Relaxed point defects in LiBi3SiO7 (P63)

Each is one defect in a periodic cell, named by the atoms that it adds and removes. Nearby atoms may have rearranged, and its site needn't be the most stable one. Unless it was free, the lattice is the bulk crystal's, which may come from another functional.

Po in place of one Bi atom (Bi17Li6O42PoSi6, charge -1), loosely relaxed in r2SCAN:
72
Lattice="4.2465 -7.3551 5.2175 -8.4929 0 5.2175 -4.2465 -7.3551 -5.2175" pbc="T T T"
Li -4.313 -7.176 -2.59
O -2.701 -7.955 -1.651
O -5.518 -8.496 -1.581
O -4.582 -5.838 -1.211
Bi -3.584 -9.858 -0.968
Bi -6.782 -6.675 -0.921
Bi -2.512 -5.412 -0.923
O -8.17 -8.34 -0.185
O -3.099 -3.396 -0.228
O -1.443 -10.051 -0.041
Li -4.249 -7.293 0.097
O -8.449 -4.912 0.189
O 0.146 -4.879 0.222
O -4.062 -9.011 0.988
O -11.438 -6.372 0.965
O 0.29 -1.788 0.975
O -1.529 -14.359 1.136
Po -1.168 -12.13 1.064
O -5.897 -6.807 1.092
O -2.913 -6.241 1.089
Bi -4.985 -4.775 1.644
Bi -6.178 -9.267 1.692
Bi -10.106 -8.043 1.658
Bi -1.494 -8.002 1.713
Bi -1.855 -1.956 1.661
Si -4.403 -12.288 1.774
Si -8.491 -4.93 1.816
Si 0.111 -4.885 1.845
O -2.899 -11.766 2.252
O -8.797 -6.426 2.422
O -9.629 -3.918 2.442
O -4.596 -13.756 2.478
O -5.472 -11.257 2.454
O -0.194 -6.384 2.476
O -7.047 -4.449 2.455
O 1.549 -4.431 2.51
O -1.036 -3.901 2.49
Li -4.199 -7.376 2.608
O 0.07 -9.473 2.832
O -4.252 -2.501 2.786
O -8.516 -9.736 2.858
O -5.524 -8.425 3.62
O -2.649 -7.989 3.608
O -4.548 -5.701 3.582
O -6.901 -0.635 3.636
Bi -2.313 -5.406 4.245
Bi -6.581 -12.808 4.3
Bi -3.507 -9.96 4.281
Bi -6.81 -6.631 4.262
Bi 1.624 -6.647 4.318
Bi -7.718 -2.702 4.271
Si 0.007 -9.7 4.439
Si -4.225 -2.477 4.412
Si -8.465 -9.725 4.475
O -1.434 -10.251 5.01
O -3.066 -3.475 5.032
O -5.657 -2.997 5.049
O -7.45 -10.867 5.083
O -8.077 -8.268 5.116
O 0.299 -8.269 5.209
Li -4.215 -7.362 5.21
Li -8.449 -0.139 5.196
O -0.232 -4.993 5.371
O -3.974 -9.031 6.197
O -5.758 -6.69 6.192
O -2.888 -6.318 6.176
Bi -6.159 -9.342 6.939
Bi -1.598 -8.049 6.903
Bi -4.911 -4.743 6.886
Li -4.221 -7.406 7.814
O -5.532 -8.419 8.822
O -4.421 -5.745 8.776

Po in place of one Bi atom (Bi17Li6O42PoSi6, charge -3), loosely relaxed in r2SCAN:
72
Lattice="4.2465 -7.3551 5.2175 -8.4929 0 5.2175 -4.2465 -7.3551 -5.2175" pbc="T T T"
Li -4.417 -7.249 -2.712
O -5.621 -8.325 -1.652
O -2.804 -7.829 -1.73
Bi -3.512 -9.973 -0.987
Bi -2.544 -5.388 -1.028
Bi -6.821 -6.588 -0.902
O -4.728 -5.702 -0.644
O -1.463 -10.191 -0.329
O -3.159 -3.387 -0.181
O -8.209 -8.318 -0.087
O -3.982 -12.204 0.241
Li -4.276 -7.371 0.157
O -8.49 -4.772 0.257
O -11.464 -6.157 0.753
O -1.577 -14.476 0.963
O -4.031 -9.08 0.962
O 0.266 -1.753 0.984
O -5.959 -6.904 1.259
O -3.013 -6.358 1.317
Bi -10.105 -8.006 1.597
Bi -4.885 -4.914 1.552
Bi -1.907 -1.906 1.63
Bi -6.147 -9.281 1.687
Bi -1.602 -8.03 1.72
Po 0.162 -11.87 1.75
Si 0.07 -4.929 1.824
Si -4.117 -12.267 1.868
Si -8.442 -4.882 1.875
O -4.499 -13.802 2.39
O -5.364 -11.304 2.359
O -0.213 -6.454 2.383
O -8.879 -6.366 2.424
O -6.977 -4.519 2.499
O 1.501 -4.447 2.496
O -1.079 -3.964 2.468
O -8.706 -9.428 2.63
O -9.449 -3.827 2.629
O -2.824 -11.841 2.743
Li -4.184 -7.382 2.694
O -4.319 -2.295 2.803
O -0.205 -9.66 2.913
O 2.826 -8.487 3.556
O -5.51 -8.444 3.621
O -6.957 -0.618 3.626
O -2.622 -8.007 3.664
O -4.472 -5.756 3.731
Bi -6.651 -12.792 3.955
Si -8.553 -9.684 4.236
Bi -6.838 -6.699 4.198
Bi -3.518 -10.077 4.3
Bi -2.386 -5.447 4.266
Bi -7.734 -2.737 4.292
O -7.325 -10.742 4.37
Bi 1.65 -6.687 4.372
Si -4.246 -2.41 4.422
Si -0.101 -9.741 4.524
O -3.067 -3.439 4.934
O -8.15 -8.308 5.04
O -5.662 -2.974 5.061
Li -8.453 -0.063 5.139
O -1.495 -10.274 5.217
O 0.217 -8.259 5.15
Li -4.234 -7.417 5.209
O -8.297 -4.857 5.418
O -5.817 -6.708 6.149
O -2.947 -6.279 6.238
O -4.043 -9.049 6.251
Bi -5.002 -4.818 6.802
Bi -6.19 -9.441 6.891
Bi -1.593 -8.096 6.926
Li -4.311 -7.518 7.75
O -4.535 -5.806 8.708

Po in place of one Bi atom (Bi17Li6O42PoSi6, charge -2, atomic moments summing to 0.6 μB), loosely relaxed in r2SCAN:
72
Lattice="4.2465 -7.3551 5.2175 -8.4929 0 5.2175 -4.2465 -7.3551 -5.2175" pbc="T T T"
Li -4.315 -7.011 -2.735
O -2.699 -7.893 -1.672
O -5.491 -8.494 -1.559
O -4.599 -5.795 -1.242
Bi -3.54 -9.824 -1.056
Bi -6.761 -6.67 -0.963
Bi -2.506 -5.399 -0.938
O -1.26 -10.079 -0.547
O -8.175 -8.386 -0.16
O -3.12 -3.4 -0.221
Li -4.229 -7.306 0.035
Li 0 -0.099 0.03
O -8.451 -4.865 0.166
O 0.064 -4.941 0.244
O -3.862 -9.009 0.941
O -11.394 -6.407 1.016
O 0.288 -1.792 1.023
Po -1.435 -11.68 1.073
O -5.861 -6.783 1.063
O -2.898 -6.249 1.059
O -1.612 -14.463 1.152
Bi -6.146 -9.277 1.584
Bi -10.075 -8.019 1.637
Bi -4.964 -4.755 1.618
Bi -1.517 -8.02 1.687
Bi -1.864 -1.94 1.685
Si -8.485 -4.888 1.792
Si -4.507 -12.429 1.904
Si 0.074 -4.944 1.87
O -8.769 -6.394 2.391
O -7.041 -4.399 2.415
O -9.641 -3.902 2.423
O -5.557 -11.306 2.456
O -0.238 -6.432 2.509
O 1.531 -4.484 2.483
O -4.799 -13.868 2.627
O -3.038 -12.053 2.559
Li -4.194 -7.359 2.558
O -1.033 -3.945 2.555
O -8.137 -9.578 2.703
O -4.325 -2.516 2.808
O 0.131 -9.39 2.872
O -5.523 -8.394 3.534
O -4.535 -5.697 3.544
O -8.689 -13.074 3.619
O -2.643 -7.986 3.559
O 2.963 -8.433 3.667
O -6.967 -0.72 3.66
Bi -3.544 -9.979 4.233
Bi -6.777 -6.586 4.206
Si -8.224 -9.642 4.318
Bi -2.299 -5.45 4.261
Bi -7.78 -2.706 4.319
Bi -6.597 -12.778 4.356
Si -4.264 -2.511 4.433
Si -0.003 -9.688 4.458
Bi 1.599 -6.637 4.489
O -7.225 -10.735 5.015
O -1.46 -10.268 4.956
O -3.102 -3.519 5.031
O -8.002 -8.214 5.076
O -5.694 -3.033 5.079
Li -4.23 -7.391 5.211
O 0.254 -8.286 5.285
O -0.275 -5.187 5.504
O -4.008 -9.063 6.149
O -5.749 -6.671 6.158
O -2.945 -6.36 6.194
Bi -1.69 -8.144 6.925
Bi -4.927 -4.786 6.896
Bi -6.187 -9.299 6.979
Li -4.251 -7.386 7.909

Po in place of one Bi atom (Bi17Li6O42PoSi6, atomic moments summing to 0.7 μB), loosely relaxed in r2SCAN:
72
Lattice="4.2465 -7.3551 5.2175 -8.4929 0 5.2175 -4.2465 -7.3551 -5.2175" pbc="T T T"
Li -4.273 -7.426 -2.662
O -4.564 -5.755 -1.735
O -5.57 -8.467 -1.587
O -2.69 -7.995 -1.614
Bi -2.38 -5.391 -0.966
Bi -3.524 -10.006 -0.931
Bi -6.865 -6.712 -0.946
O -3.122 -3.429 -0.282
O -1.459 -10.246 -0.082
O -8.177 -8.329 -0.129
Li -4.22 -7.392 -0.01
O -4.235 -12.259 0.205
O -8.481 -4.895 0.196
O -0.016 -4.897 0.207
O -4.036 -9.043 0.988
O -5.798 -6.75 0.982
O -11.565 -6.193 1.01
O -2.967 -6.243 0.963
O 0.284 -1.724 1.015
O -1.601 -14.36 1.085
Po -0.681 -12.126 1.586
Bi -6.11 -9.313 1.677
Bi -10.074 -8.063 1.717
Bi -1.55 -8.025 1.702
Bi -4.963 -4.751 1.661
Bi -1.903 -1.968 1.679
Si -4.207 -12.259 1.832
Si -8.483 -4.908 1.821
Si 0.016 -4.916 1.838
O -2.733 -11.787 2.425
O -8.808 -6.403 2.447
O 1.469 -4.43 2.448
O -4.523 -13.749 2.464
O -5.339 -11.248 2.476
O -0.257 -6.419 2.462
O -7.036 -4.45 2.462
O -9.62 -3.896 2.461
O -1.112 -3.932 2.514
Li -4.219 -7.352 2.589
O -8.65 -9.702 2.808
O -0.003 -9.494 2.806
O -4.244 -2.451 2.822
O -5.559 -8.386 3.601
O 2.927 -8.403 3.599
O -2.672 -7.967 3.61
O -4.47 -5.674 3.585
O -6.923 -0.602 3.663
Bi -6.615 -12.762 4.282
Bi -3.495 -9.973 4.289
Bi -6.87 -6.675 4.27
Bi -2.323 -5.41 4.296
Bi -7.724 -2.652 4.306
Si -8.543 -9.758 4.435
Si -0.015 -9.718 4.416
Bi 1.626 -6.712 4.366
Si -4.226 -2.463 4.447
O -7.398 -10.802 4.99
O -1.439 -10.267 5.027
O -8.193 -8.281 5.072
O -3.08 -3.471 5.069
O -5.67 -2.952 5.085
O 0.289 -8.281 5.167
Li -4.227 -7.366 5.2
Li -8.474 -0.071 5.201
O -3.984 -9.026 6.219
O -5.8 -6.732 6.191
O -2.91 -6.317 6.232
Bi -6.134 -9.312 6.908
Bi -1.598 -8.015 6.938
Bi -4.985 -4.766 6.879
Li -4.233 -7.37 7.822
O -4.487 -5.697 8.804

Pb in place of one Bi atom (Bi17Li6O42PbSi6, charge -1), loosely relaxed in r2SCAN:
72
Lattice="4.2465 -7.3551 5.2175 -8.4929 0 5.2175 -4.2465 -7.3551 -5.2175" pbc="T T T"
Li -4.255 -7.293 -2.61
O -5.561 -8.409 -1.626
O -2.68 -7.964 -1.638
O -4.511 -5.747 -1.445
Bi -6.841 -6.657 -0.969
Bi -3.502 -9.953 -0.949
Bi -2.413 -5.419 -0.93
O -1.428 -10.243 -0.224
O -8.195 -8.307 -0.194
O -3.117 -3.441 -0.195
Li -12.718 -7.379 0.024
Li -4.255 -7.336 0.003
O -4.281 -12.256 0.214
O -8.493 -4.876 0.18
O 0.059 -4.898 0.204
O -1.6 -14.288 1.022
O -4.007 -9.022 0.978
O -5.84 -6.737 1.002
O -11.365 -6.364 0.985
O -2.921 -6.296 1.024
O 0.28 -1.713 0.992
Bi -4.99 -4.74 1.643
Pb -0.748 -12.006 1.669
Bi -6.166 -9.284 1.656
Bi -10.082 -8.031 1.663
Bi -1.579 -8.024 1.676
Bi -1.874 -1.921 1.653
Si -4.311 -12.249 1.843
Si -8.493 -4.9 1.807
Si 0.035 -4.91 1.831
O -5.49 -11.253 2.433
O -8.769 -6.403 2.421
O -0.264 -6.415 2.441
O -7.048 -4.408 2.434
O -9.642 -3.901 2.437
O -4.607 -13.753 2.461
O -2.909 -11.757 2.524
O 1.479 -4.422 2.465
O -1.107 -3.915 2.469
Li -4.232 -7.352 2.588
O -8.434 -9.798 2.774
O 0.014 -9.681 2.801
O -4.274 -2.453 2.776
O -5.566 -8.383 3.58
O 2.911 -8.413 3.603
O -2.67 -7.98 3.585
O -4.482 -5.673 3.569
O -6.938 -0.637 3.604
Bi -6.595 -12.754 4.298
Bi -3.521 -9.99 4.254
Bi -6.873 -6.663 4.268
Bi -2.334 -5.386 4.267
Bi -7.743 -2.648 4.282
Si -8.461 -9.781 4.4
Si -0.012 -9.775 4.422
Bi 1.624 -6.712 4.35
Si -4.249 -2.445 4.401
O -7.31 -10.778 5.031
O -1.459 -10.295 5.016
O -8.172 -8.285 5.032
O -3.092 -3.447 5.021
O -5.682 -2.958 5.042
O 0.271 -8.3 5.099
Li -4.239 -7.364 5.197
O -4.005 -9.024 6.211
O -5.8 -6.724 6.192
O -2.931 -6.306 6.191
Bi -6.144 -9.311 6.89
Bi -1.632 -8.029 6.895
Bi -4.973 -4.751 6.891
Li -4.257 -7.372 7.83
O -4.484 -5.7 8.819

Pb in place of one Bi atom (Bi17Li6O42PbSi6, charge +1), loosely relaxed in r2SCAN:
72
Lattice="4.2465 -7.3551 5.2175 -8.4929 0 5.2175 -4.2465 -7.3551 -5.2175" pbc="T T T"
Li -4.243 -7.247 -2.708
O -4.414 -5.56 -1.784
O -5.536 -8.353 -1.657
O -2.692 -7.964 -1.577
Bi -2.302 -5.356 -0.971
Bi -3.61 -9.939 -0.94
Bi -6.902 -6.65 -0.93
O -8.182 -8.266 -0.152
O -3.069 -3.428 -0.192
O -1.539 -10.402 -0.007
Li -4.244 -7.345 -0.022
O -4.273 -12.213 0.161
O -8.441 -4.933 0.212
O 0.009 -4.78 0.17
O -1.485 -13.844 0.904
O -4.085 -9.01 0.984
O -5.796 -6.684 0.962
O -11.343 -6.435 0.961
O -2.941 -6.278 0.973
O 0.227 -1.668 0.966
Pb -0.782 -11.906 1.655
Bi -6.176 -9.339 1.714
Bi -10.096 -8.059 1.724
Bi -1.653 -7.947 1.66
Bi -4.988 -4.741 1.707
Bi -1.903 -1.95 1.663
Si -4.246 -12.215 1.787
Si -8.461 -4.941 1.841
Si 0.003 -4.841 1.795
O -4.496 -13.722 2.412
O -2.816 -11.661 2.417
O -5.403 -11.245 2.45
O -0.303 -6.348 2.384
O -1.151 -3.846 2.446
O -8.782 -6.434 2.467
O -7.027 -4.456 2.496
O 1.449 -4.394 2.451
O -9.593 -3.919 2.477
Li -4.287 -7.373 2.608
O -0.077 -9.961 2.738
O -4.194 -2.394 2.797
O -8.469 -10.074 2.95
O -5.581 -8.434 3.643
O -2.695 -7.978 3.588
O -4.52 -5.712 3.635
Bi 1.631 -6.624 4.195
Bi -6.609 -12.881 4.268
Bi -3.488 -9.995 4.292
Bi -6.891 -6.768 4.332
Bi -2.362 -5.385 4.288
Bi -7.719 -2.616 4.268
Si -0.01 -9.838 4.384
Si -4.222 -2.404 4.422
Si -8.559 -9.963 4.562
O 0.283 -8.302 4.891
O -5.666 -2.896 5.043
O -1.434 -10.319 5.057
O -8.188 -8.457 5.09
O -3.083 -3.421 5.06
Li -4.225 -7.364 5.183
Li 4.222 -7.36 5.19
O -7.617 -11.082 5.384
O -3.956 -9.023 6.241
O -5.822 -6.806 6.243
O -2.907 -6.3 6.196
Bi -6.068 -9.311 6.899
Bi -1.563 -7.989 6.867
Bi -4.978 -4.726 6.88
Li -4.216 -7.355 7.75
O -5.55 -8.385 8.802
O -2.617 -7.881 8.793
O -4.493 -5.722 8.765

N in place of one O atom (Bi18Li6NO41Si6, charge +1), loosely relaxed in r2SCAN:
72
Lattice="4.2465 -7.3551 5.2175 -8.4929 0 5.2175 -4.2465 -7.3551 -5.2175" pbc="T T T"
Li -4.233 -7.302 -2.591
O -2.66 -7.933 -1.573
O -4.464 -5.656 -1.588
O -5.516 -8.389 -1.531
Bi -3.476 -9.944 -0.913
Bi -6.922 -6.678 -0.91
Bi -2.347 -5.47 -0.921
O -8.219 -8.312 -0.168
O -2.905 -3.392 -0.189
O -1.412 -10.274 -0.142
Li -4.288 -7.368 -0.003
Li -12.688 -7.384 0.058
O -4.345 -12.255 0.186
O -8.524 -4.971 0.184
O 0.117 -5.003 0.23
O -3.988 -9.038 1.031
O -5.855 -6.755 1.025
O -11.359 -6.345 1.018
O -3.04 -6.214 1.015
O 0.3 -1.698 1.026
O -1.533 -14.186 1.058
Bi -6.189 -9.311 1.628
Bi -0.77 -12.042 1.727
Bi -10.082 -8.032 1.707
Bi -1.623 -8.005 1.706
Bi -4.988 -4.768 1.654
Bi -1.821 -1.922 1.747
Si -4.301 -12.277 1.81
Si -8.505 -4.914 1.814
Si 0.062 -4.945 1.864
O -2.847 -11.808 2.413
O -7.066 -4.407 2.438
O -9.647 -3.892 2.421
O -4.599 -13.771 2.453
O -5.405 -11.238 2.471
O -8.785 -6.4 2.484
O -0.266 -6.425 2.52
O 1.5 -4.442 2.495
O -1.083 -3.926 2.465
Li -4.291 -7.319 2.552
O -8.42 -9.828 2.826
O -4.258 -2.444 2.787
N -0.55 -9.923 2.969
O -4.522 -5.639 3.535
O -8.752 -13.056 3.643
O -5.522 -8.483 3.585
O 2.848 -8.402 3.592
O -2.763 -7.923 3.58
O -6.955 -0.67 3.572
Bi -3.711 -9.874 4.078
Bi -6.575 -12.756 4.34
O -1.284 -10.274 4.349
Bi -6.915 -6.643 4.322
Bi 1.718 -6.598 4.333
Bi -2.305 -5.367 4.258
Bi -7.732 -2.668 4.313
Si -4.255 -2.457 4.408
Si -8.453 -9.804 4.453
Si 0.292 -9.691 4.452
O -3.089 -3.444 5.04
O -7.32 -10.813 5.113
O -8.152 -8.31 5.079
O 0.372 -8.247 5.13
O -5.683 -2.973 5.058
Li -4.21 -7.306 5.187
O -4.055 -9.044 6.115
O -5.775 -6.729 6.201
O -2.904 -6.303 6.206
Bi -6.076 -9.292 6.837
Bi -1.631 -8.013 6.897
Bi -4.956 -4.736 6.914
Li -4.263 -7.336 7.861

N in place of one O atom (Bi18Li6NO41Si6, charge +3, atomic moments summing to 1.5 μB), loosely relaxed in r2SCAN:
72
Lattice="4.2465 -7.3551 5.2175 -8.4929 0 5.2175 -4.2465 -7.3551 -5.2175" pbc="T T T"
Li -4.251 -7.322 -5.107
Li -4.219 -7.327 -2.52
O -2.616 -7.948 -1.555
O -4.411 -5.652 -1.542
O -5.454 -8.41 -1.407
Bi -2.274 -5.436 -0.97
Bi -3.478 -9.885 -0.866
Bi -6.96 -6.649 -0.849
O -1.408 -10.352 -0.18
O -8.258 -8.316 -0.15
O -2.65 -3.344 -0.129
Li -4.301 -7.298 -0.003
O -8.462 -5.03 0.149
O -4.238 -12.354 0.22
O 0.109 -5.025 0.25
O -11.4 -6.297 1.008
O -2.894 -6.275 0.985
O 0.165 -1.657 0.999
O -1.508 -13.956 1.064
O -3.942 -9.004 1.107
O -5.846 -6.717 1.073
Bi -6.223 -9.323 1.593
Bi -10.081 -8.023 1.696
Bi -1.666 -7.917 1.669
Bi -5.047 -4.689 1.691
Bi -0.706 -12.103 1.756
Si -8.498 -4.933 1.775
Si -4.26 -12.325 1.858
Si 0.037 -4.937 1.88
Bi -1.858 -1.97 1.93
O -9.671 -3.912 2.308
O -5.386 -11.254 2.419
O -7.082 -4.393 2.45
O -4.605 -13.804 2.498
O -2.81 -11.834 2.458
Li -4.356 -7.301 2.515
O -8.788 -6.404 2.48
O 1.469 -4.438 2.52
O -1.111 -3.932 2.496
O -0.289 -6.404 2.563
O -8.466 -9.793 2.755
O -4.342 -2.5 2.833
O 2.266 -8.663 3.416
N -0.386 -9.907 3.486
O -4.528 -5.622 3.532
O -5.546 -8.524 3.604
O -2.764 -7.873 3.556
Bi -3.733 -9.839 3.925
Bi -6.628 -12.851 4.255
O -1.234 -10.248 4.343
Si 1.142 -9.355 4.348
Bi -6.939 -6.645 4.321
Bi -2.381 -5.391 4.274
Bi -7.765 -2.699 4.345
Si -8.493 -9.822 4.384
Bi 1.548 -6.328 4.397
Si -4.317 -2.467 4.455
O -7.319 -10.843 4.969
O -8.175 -8.34 5.043
Li -4.209 -7.334 5.146
O -3.147 -3.448 5.087
O -5.75 -2.968 5.112
O 0.553 -8.174 5.273
O -3.979 -9.096 6.01
O -5.773 -6.776 6.187
O -2.928 -6.33 6.217
Bi -6.068 -9.42 6.477
Bi -1.639 -8.05 6.871
Bi -4.991 -4.769 6.902
Li -4.338 -7.364 7.715
O -2.83 -8.078 8.724
O -4.548 -5.788 8.83

N in place of one O atom (Bi18Li6NO41Si6, atomic moments summing to 0.8 μB), loosely relaxed in r2SCAN:
72
Lattice="4.2465 -7.3551 5.2175 -8.4929 0 5.2175 -4.2465 -7.3551 -5.2175" pbc="T T T"
Li -4.267 -7.278 -2.637
O -5.556 -8.397 -1.625
O -2.699 -7.951 -1.602
O -4.479 -5.629 -1.624
Bi -3.537 -9.954 -0.933
Bi -6.916 -6.692 -0.938
Bi -2.344 -5.413 -0.878
O -8.219 -8.306 -0.187
O -3.062 -3.434 -0.166
O -1.462 -10.291 -0.105
Li -4.262 -7.356 0.006
O -4.278 -12.217 0.191
O -8.5 -4.935 0.198
O 0.034 -4.868 0.19
O -1.548 -14.097 1.021
O -4.037 -9.028 0.99
O -5.854 -6.742 0.979
O -11.417 -6.332 0.995
O -3.014 -6.24 1.023
O 0.25 -1.696 0.966
Bi -0.74 -11.958 1.743
Bi -6.151 -9.301 1.691
Bi -1.533 -8.077 1.7
Bi -10.12 -8.028 1.695
Bi -4.971 -4.767 1.659
Bi -1.882 -1.935 1.662
Si -4.264 -12.234 1.818
Si -8.503 -4.93 1.826
Si 0.025 -4.891 1.816
O -4.545 -13.731 2.439
O -2.81 -11.729 2.433
O -0.251 -6.404 2.426
O -9.659 -3.919 2.441
O -1.133 -3.893 2.442
O -5.404 -11.237 2.468
O -8.804 -6.425 2.452
O -7.068 -4.443 2.466
O 1.463 -4.402 2.454
Li -4.176 -7.371 2.585
N 0.02 -9.866 2.652
O -8.507 -9.857 2.84
O -4.216 -2.456 2.776
O -5.533 -8.406 3.612
O 2.87 -8.398 3.592
O -2.638 -8.01 3.603
O -4.498 -5.701 3.602
Bi -6.605 -12.797 4.281
Bi -3.504 -9.962 4.32
Bi -6.851 -6.692 4.281
Bi 1.63 -6.666 4.287
Bi -2.347 -5.386 4.27
Bi -7.73 -2.641 4.254
Si 0.013 -9.831 4.397
Si -4.239 -2.452 4.4
Si -8.504 -9.833 4.46
O -1.424 -10.346 5.01
O 0.278 -8.308 4.964
O -3.088 -3.446 5.043
O -5.683 -2.961 5.017
O -7.401 -10.87 5.132
O -8.162 -8.343 5.071
Li -4.246 -7.35 5.221
Li -8.485 -0.01 5.212
O -3.912 -8.991 6.242
O -5.811 -6.719 6.206
O -2.91 -6.289 6.195
Bi -6.23 -9.367 6.919
Bi -1.64 -8.014 6.873
Bi -4.98 -4.734 6.888
Li -4.291 -7.402 7.789
O -2.681 -7.948 8.812
O -4.503 -5.708 8.81

N in place of one O atom (Bi18Li6NO41Si6, charge +2, atomic moments summing to 0.7 μB), loosely relaxed in r2SCAN:
72
Lattice="4.2465 -7.3551 5.2175 -8.4929 0 5.2175 -4.2465 -7.3551 -5.2175" pbc="T T T"
Li -4.248 -7.305 -5.097
Li -4.233 -7.296 -2.534
O -2.64 -7.956 -1.562
O -4.431 -5.642 -1.522
O -5.464 -8.405 -1.438
Bi -3.5 -9.882 -0.877
Bi -6.946 -6.677 -0.853
Bi -2.284 -5.407 -0.915
O -1.432 -10.337 -0.146
O -8.259 -8.322 -0.15
O -2.736 -3.339 -0.141
Li -4.292 -7.294 -0.002
O -8.447 -5.007 0.146
O -4.236 -12.367 0.224
O 0.074 -4.974 0.258
O -11.366 -6.329 1.005
O -2.93 -6.235 1.012
O 0.15 -1.66 0.967
O -1.504 -13.939 1.084
O -3.963 -9 1.09
O -5.845 -6.718 1.062
Bi -6.197 -9.333 1.646
Bi -10.078 -8.025 1.707
Bi -1.639 -7.935 1.677
Bi -5.015 -4.692 1.65
Bi -0.734 -12.036 1.796
Si -8.481 -4.937 1.776
Si -4.277 -12.33 1.859
Si 0.03 -4.919 1.884
Bi -1.878 -1.961 1.88
O -9.651 -3.916 2.317
O -5.417 -11.28 2.411
O -7.063 -4.397 2.438
O -4.602 -13.805 2.509
O -2.834 -11.819 2.475
Li -4.341 -7.315 2.517
O -8.763 -6.418 2.46
O 1.474 -4.436 2.513
O -1.112 -3.908 2.507
O -0.292 -6.388 2.567
O -8.479 -9.841 2.784
O -4.319 -2.505 2.832
N -0.534 -9.822 3.415
O 2.154 -8.691 3.366
O -2.771 -7.868 3.55
O -4.536 -5.626 3.527
O -5.581 -8.469 3.618
Bi -3.577 -9.898 3.996
Bi -6.626 -12.858 4.257
Si 0.972 -9.389 4.28
Bi -6.897 -6.69 4.292
Bi -2.392 -5.39 4.26
Bi -7.755 -2.708 4.33
Si -8.505 -9.845 4.41
Bi 1.555 -6.355 4.43
O -1.306 -10.146 4.456
Si -4.306 -2.474 4.454
O -7.354 -10.88 5.013
O -8.156 -8.366 5.057
Li -4.18 -7.365 5.135
O -3.147 -3.458 5.093
O -5.744 -2.974 5.104
O 0.535 -8.17 5.271
O -3.9 -9.096 6.048
O -5.743 -6.805 6.179
O -2.904 -6.339 6.195
Bi -6.035 -9.429 6.452
Bi -1.633 -8.077 6.861
Bi -4.982 -4.779 6.902
Li -4.332 -7.381 7.719
O -2.823 -8.076 8.726
O -4.534 -5.808 8.818
